Relaxed surfaces of Ca2Pt7AlAs3 (I-4m2)

Miller indices refer to the conventional cell with roughly a = 4.1 Å, c = 28.3 Å. A slab's termination, or an adsorbate's site, needn't be the most stable one. Unless it was free, the lattice is the bulk crystal's, which may come from another functional.

A (001) slab (1 Al, 3 As, 2 Ca and 7 Pt atoms), relaxed in r2SCAN with the first 4 atoms held:
13
Lattice="4.0597 0 0 0 4.0597 0 0 0 27.8638" pbc="T T F"
Ca 2.03 2.03 12.354
As 0 0 13.639
Pt 2.03 0 15.142
Pt 0 2.03 15.075
Ca 0 0 7.766
Pt 2.03 2.03 8.626
As 2.03 0 9.913
Pt 0 0 11.231
Pt 0 0 16.979
Al 2.03 2.03 17.086
Pt 2.03 0 18.881
Pt 0 2.03 18.881
As 0 0 20.345

A (118) slab (5 Al, 15 As, 10 Ca and 35 Pt atoms), relaxed in r2SCAN with the first 24 atoms held:
65
Lattice="5.7413 0 0 2.8707 18.2066 0 0 0 25.5686" pbc="T T F"
As 1.435 4.577 10.962
Pt 2.871 2.64 11.237
Ca 5.741 7.362 11.375
Pt 4.306 10.431 12.02
Pt 7.177 10.379 11.978
As 2.871 17.191 11.965
Al 2.871 12.775 12.076
Pt 5.741 12.775 12.076
Pt 4.306 15.119 12.131
As 2.871 8.359 12.186
Pt 7.177 15.172 12.174
Ca 5.741 18.188 12.776
Pt 5.741 4.704 12.914
As 4.306 2.767 13.19
Pt 5.741 0.83 13.465
Ca 2.871 5.551 13.603
Pt 1.435 8.621 14.248
Pt 4.306 8.568 14.205
As 5.741 15.381 14.193
Pt 2.871 10.965 14.303
Al 5.741 10.965 14.303
As 5.741 6.549 14.414
Pt 7.177 13.309 14.359
Pt 4.306 13.361 14.401
As 5.727 2.658 7.354
As 2.854 12.323 7.603
Pt 5.667 16.57 7.649
Pt 4.383 14.257 7.779
Pt 7.142 14.342 7.773
Al 2.941 16.451 7.819
Pt 1.365 0.696 7.875
Pt 4.41 0.654 7.913
Ca 2.816 3.602 8.283
As 4.143 6.317 8.442
Pt 5.538 8.231 8.737
Pt 5.715 4.508 8.953
Ca 2.811 9.327 9.061
Pt 4.249 12.146 9.743
Pt 7.207 12.201 9.745
As 2.872 0.782 9.769
As 5.757 10.259 9.881
Al 5.743 14.489 9.948
Pt 7.164 16.88 9.946
Pt 2.884 14.505 10.009
Pt 4.316 16.958 10.016
Ca 5.728 1.863 10.489
Pt 2.883 6.583 10.556
Ca 2.931 16.243 14.936
Pt 2.859 2.862 15.239
As 1.602 0.726 15.353
Ca 5.694 3.571 15.855
Pt 5.963 16.997 16.076
Pt 1.512 6.705 16.293
Pt 4.225 6.681 16.332
Al 2.899 9.102 16.388
Pt 5.667 9.081 16.512
Pt 7.072 11.318 16.53
Pt 4.344 11.374 16.54
As 2.773 13.322 16.522
As 2.838 4.703 16.866
Pt 5.642 0.528 17.025
Ca 5.559 14.074 17.206
Pt 7.976 15.453 17.537
Ca 2.589 1.611 17.919
As 6.939 17.468 18.352

A (107) slab (8 Al, 24 As, 16 Ca and 56 Pt atoms), relaxed in r2SCAN with the first 40 atoms held:
104
Lattice="8.1194 0 0 -2.0299 20.0381 0 0 0 26.4701" pbc="T T F"
Ca 2.03 18.091 11.443
Ca 6.09 18.091 11.443
Pt 2.03 12.567 11.645
Pt 6.09 12.567 11.645
Pt 0 6.952 11.756
Pt 4.06 6.952 11.756
Pt 0 1.411 11.941
Pt 4.06 1.411 11.941
Al 0 4.205 11.872
Al 4.06 4.205 11.872
Pt 0 15.881 12.1
Pt 4.06 15.881 12.1
Ca 0 10.357 12.302
Ca 4.06 10.357 12.302
As 0 13.504 12.588
As 4.06 13.504 12.588
As 2.03 8.012 12.822
As 6.09 8.012 12.822
Pt 2.03 5.56 13.235
Pt 6.09 5.56 13.235
Pt 2.03 2.766 13.304
Pt 6.09 2.766 13.304
Pt 2.03 0.019 13.42
Pt 6.09 0.019 13.42
As 0 17.558 13.785
As 4.06 17.558 13.785
Ca 2.03 15.212 14.305
Ca 6.09 15.212 14.305
Pt 2.03 9.688 14.508
Pt 6.09 9.688 14.508
Pt 0 4.073 14.618
Pt 4.06 4.073 14.618
Al 0 1.326 14.735
Al 4.06 1.326 14.735
Pt 2.03 18.57 14.804
Pt 6.09 18.57 14.804
Pt 0 13.002 14.962
Pt 4.06 13.002 14.962
Ca 0 7.479 15.165
Ca 4.06 7.479 15.165
Pt 2.03 8.291 7.846
Pt 6.091 8.399 7.811
Pt 6.094 11.166 7.761
As 2.03 3.285 7.946
As 6.09 3.33 7.916
Pt 2.029 5.731 7.913
Pt 6.091 5.811 7.943
Ca -0.001 1.069 8.773
Ca 4.061 1.067 8.772
Al 0.002 7.024 8.987
Al 4.058 7.023 8.986
Pt -0.006 4.159 9.141
Pt 4.066 4.161 9.139
Pt 0.061 9.795 9.063
Pt 4.001 9.794 9.061
As 4.05 16.149 9.156
Ca -0.07 13.146 9.329
Ca 4.132 13.132 9.299
As 0.009 16.178 9.307
Pt 0.004 18.608 9.44
Pt 4.056 18.567 9.478
As 2.031 10.999 9.771
As 6.09 10.798 10.051
Pt 2.061 15.275 10.291
Pt 6.059 15.296 10.294
Pt 6.089 8.34 10.445
Pt 2.031 2.82 10.509
Pt 6.089 2.802 10.486
Pt 2.03 8.419 10.468
Pt 2.03 5.524 10.556
Pt 6.089 5.497 10.577
As 2.029 0.405 10.927
As 6.09 0.406 10.934
As -0.033 10.645 15.498
As 4.093 10.649 15.498
As 6.089 5.113 15.702
As 2.029 5.172 15.745
Pt 2.028 0.067 15.978
Pt 6.09 2.65 16.076
Pt 2.031 2.755 16.165
Pt 4.063 19.936 16.193
Pt 4.033 17.241 16.338
Pt 0.019 17.311 16.333
As -0.041 14.561 16.82
As 4.09 14.593 16.823
Ca 2.035 12.204 17.05
Pt 2.008 15.684 17.232
Pt 6.101 15.786 17.237
Pt 0.721 9.264 17.323
Pt 3.34 9.261 17.319
Al 2.047 18.469 17.367
Al 6.07 18.465 17.358
Pt -0.015 1.17 17.468
Pt 4.076 1.168 17.466
Pt 2.034 6.733 17.607
Pt 6.087 6.651 17.562
Ca 6.091 9.742 17.765
Ca 0.023 4.283 17.913
Ca 4.036 4.287 17.915
As 6.089 2.049 18.527
Pt -0.001 19.441 18.462
As 2.03 1.917 18.699
As -0.036 7.426 18.728
As 4.097 7.439 18.742
